Relaxed surfaces of CaSc2Te3 (P-3m1)

Miller indices refer to the conventional cell with roughly a = 4.2 Å, c = 10.4 Å. A slab's termination, or an adsorbate's site, needn't be the most stable one. Unless it was free, the lattice is the bulk crystal's, which may come from another functional.

A (01-12) slab (5 Ca, 10 Sc and 15 Te atoms), relaxed in r2SCAN+rVV10:
30
Lattice="4.2544 0 0 0 12.7281 0 0 0 27.2532" pbc="T T F"
Te 2.127 6.442 7.281
Te 2.127 2.378 7.361
Ca 0 0.033 7.606
Te 2.127 10.443 7.56
Sc 0 4.518 7.806
Sc 0 8.352 7.991
Sc 2.127 6.496 10.267
Ca 2.127 2.14 10.542
Te 0 4.423 10.6
Sc 2.127 10.432 10.59
Te 0 12.569 10.654
Te 0 8.458 10.778
Te 2.127 6.548 13.546
Ca 0 4.266 13.627
Sc 0 8.658 13.642
Te 2.127 10.63 13.627
Sc 0 12.603 13.612
Te 2.127 1.984 13.707
Te 0 0.074 16.475
Te 0 8.692 16.6
Te 0 4.11 16.653
Ca 2.127 6.392 16.711
Sc 2.127 10.829 16.664
Sc 2.127 2.036 16.986
Sc 0 0.181 19.262
Sc 0 4.015 19.447
Ca 0 8.5 19.648
Te 2.127 10.817 19.693
Te 2.127 6.154 19.892
Te 2.127 2.09 19.972
